Relaxed structures: Im-3m Na(100) on Fm-3m CoO(100)

2 cells of Na(100) on 2 of CoO(100), with [011] along [01-1]; the film is strained by +0.8% and +0.7% in the plane and −0.5% along its normal. The learned potential PET-MAD placed the film on the substrate, for up to three pairs of terminations. DFT then relaxed up to 6 Å on each side of the interface, with the rest of the substrate held and the rest of the film rigid, and the same atoms of each slab alone.

The interface (Co44Na12O44), relaxed in r2SCAN+rVV10:
100
Lattice="0 5.9572 0 -5.9647 0 0 0 0 48" pbc="T T F"
O -4.476 1.463 7.03
O -1.494 1.463 7.03
Co -2.985 2.953 7.048
Co -0.003 2.953 7.048
O -4.476 4.442 7.031
O -1.494 4.442 7.031
Co -2.985 5.931 7.049
Co -0.003 5.931 7.049
Co -4.476 1.463 9.129
Co -1.494 1.463 9.129
O -2.984 2.952 9.147
O -0.002 2.952 9.147
Co -4.476 4.442 9.129
Co -1.494 4.442 9.129
O -2.985 5.931 9.148
O -0.002 5.931 9.148
O -4.475 1.463 11.233
O -1.492 1.463 11.233
Co -2.983 2.952 11.216
Co -0.001 2.952 11.216
O -4.474 4.441 11.233
O -1.492 4.441 11.233
Co -2.983 5.931 11.216
Co -0.001 5.931 11.216
Co -4.474 1.463 13.308
Co -1.491 1.463 13.308
O -2.982 2.952 13.308
O 0 2.952 13.308
Co -4.474 4.441 13.308
Co -1.491 4.441 13.308
O -2.982 5.931 13.308
O 0 5.931 13.308
O -4.474 1.467 15.416
O -1.491 1.467 15.416
Co -2.982 2.956 15.416
Co 0 2.956 15.416
O -4.474 4.445 15.416
O -1.491 4.445 15.416
Co -2.982 5.934 15.416
Co 0 5.934 15.416
Co -4.474 1.47 17.523
Co -1.491 1.47 17.523
O -2.982 2.96 17.523
O 0 2.96 17.523
Co -4.474 4.449 17.523
Co -1.491 4.449 17.523
O -2.982 5.938 17.523
O 0 5.938 17.523
O -4.474 1.474 19.631
O -1.491 1.474 19.631
Co -2.982 2.963 19.631
Co 0 2.963 19.631
O -4.474 4.453 19.631
O -1.491 4.453 19.631
Co -2.982 5.942 19.631
Co 0 5.942 19.631
Co -4.474 1.478 21.738
Co -1.491 1.478 21.738
O -2.982 2.967 21.738
O 0 2.967 21.738
Co -4.474 4.457 21.738
Co -1.491 4.457 21.738
O -2.982 5.946 21.738
O 0 5.946 21.738
O -4.473 1.474 23.844
O -1.49 1.472 23.848
Co -2.981 2.963 23.843
Co 0 2.963 23.844
O -4.472 4.45 23.848
O -1.49 4.452 23.844
Co -5.963 5.942 23.843
Co -2.982 5.942 23.844
O -5.963 2.956 25.947
O -2.981 2.954 25.945
O -5.963 5.933 25.946
O -2.981 5.934 25.946
Co -4.472 1.472 25.954
Co -1.489 1.472 25.968
Co -4.472 4.451 25.968
Co -1.489 4.451 25.954
O -4.471 1.489 28.032
O -1.489 4.467 28.032
Co -5.955 0.026 28.054
Co -2.986 0.025 28.062
O -1.488 1.486 28.123
Co -2.972 3.006 28.051
Co -0.003 3.003 28.063
O -4.469 4.464 28.123
Na -1.481 1.489 30.488
Na -4.472 4.465 30.486
Na -4.464 1.476 32.656
Na -1.482 4.462 32.656
Na -1.484 1.479 34.762
Na -4.456 4.455 34.764
Na -4.461 1.476 36.96
Na -1.478 4.454 36.96
Na -1.49 1.461 39.031
Na -4.473 4.44 39.031
Na -4.473 1.465 41.111
Na -1.49 4.444 41.111

The strained slab of Im-3m Na(100) alone (Na12), relaxed in r2SCAN+rVV10:
12
Lattice="0 5.9572 0 -5.9647 0 0 0 0 24" pbc="T T F"
Na -1.477 1.476 6.558
Na -4.46 4.452 6.558
Na -4.461 1.474 8.726
Na -1.478 4.454 8.726
Na -1.478 1.474 10.853
Na -4.462 4.451 10.853
Na -4.461 1.473 13.037
Na -1.478 4.452 13.037
Na -1.49 1.458 15.109
Na -4.473 4.437 15.109
Na -4.473 1.462 17.188
Na -1.49 4.441 17.188
